Relaxed crystal structures

Na3NdO3 (Imma), relaxed in r2SCAN:
{"group": "Imma", "cell": {"a": 6.673, "b": 6.057, "c": 10.957}, "sites": [["Nd", "4a", 0, 0, 0], ["Na", "4b", 0, 0, 0.5], ["Na", "8g", 0.25, -0.0017, 0.25], ["O", "4e", 0, 0.25, 0.1736], ["O", "8i", 0.2433, 0.25, 0.9197]]}

RbNdBeO3 (P63/mmc), relaxed in r2SCAN:
{"group": "P6_3/mmc", "cell": {"a": 5.778, "c": 6.532}, "sites": [["Nd", "2a", 0, 0, 0], ["Be", "2c", "1/3", "2/3", 0.25], ["Rb", "2d", "1/3", "2/3", 0.75], ["O", "6h", 0.1768, 0.3536, 0.25]]}

RbNdZnO3 (C2/m), relaxed in r2SCAN:
{"group": "C2/m", "cell": {"a": 10.69, "b": 6.2, "c": 6.628, "beta": 99.68}, "sites": [["Nd", "2a", 0, 0, 0], ["Nd", "2c", 0, 0, 0.5], ["Rb", "4i", 0.1653, 0.5, 0.7452], ["Zn", "4i", 0.1678, 0.5, 0.2481], ["O", "8j", 0.0818, 0.2408, 0.2756], ["O", "4i", 0.3355, 0.5, 0.1995]]}

CsNdZnO3 (P63/mmc), relaxed in r2SCAN:
{"group": "P6_3/mmc", "cell": {"a": 6.278, "c": 6.648}, "sites": [["Cs", "2c", "1/3", "2/3", 0.25], ["Nd", "2a", 0, 0, 0], ["Zn", "2d", "1/3", "2/3", 0.75], ["O", "6h", 0.8401, 0.6802, 0.25]]}

Rb3Nd2Ag3O6 (R-3), relaxed in r2SCAN:
{"group": "R-3", "cell": {"a": 12.454, "c": 6.719}, "sites": [["Nd", "3a", 0, 0, 0], ["Nd", "3b", 0, 0, 0.5], ["Ag", "9d", 0.5, 0, 0.5], ["Rb", "9e", 0.5, 0, 0], ["O", "18f", 0.1579, 0.0897, 0.2594]]}

NdScO3 (Cmcm), relaxed in r2SCAN:
{"group": "Cmcm", "cell": {"a": 3.236, "b": 10.393, "c": 7.572}, "sites": [["Nd", "4c", 0, 0.2583, 0.25], ["Sc", "4a", 0, 0, 0], ["O", "4c", 0, 0.921, 0.25], ["O", "8f", 0, 0.6337, 0.4431]]}

Ba3Nd2O6 (R-3), relaxed in r2SCAN:
{"group": "R-3", "cell": {"a": 11.633, "c": 6.137}, "sites": [["Nd", "3a", 0, 0, 0], ["Nd", "3b", 0, 0, 0.5], ["Ba", "9e", 0.5, 0, 0], ["O", "18f", 0.1794, 0.1142, 0.2658]]}
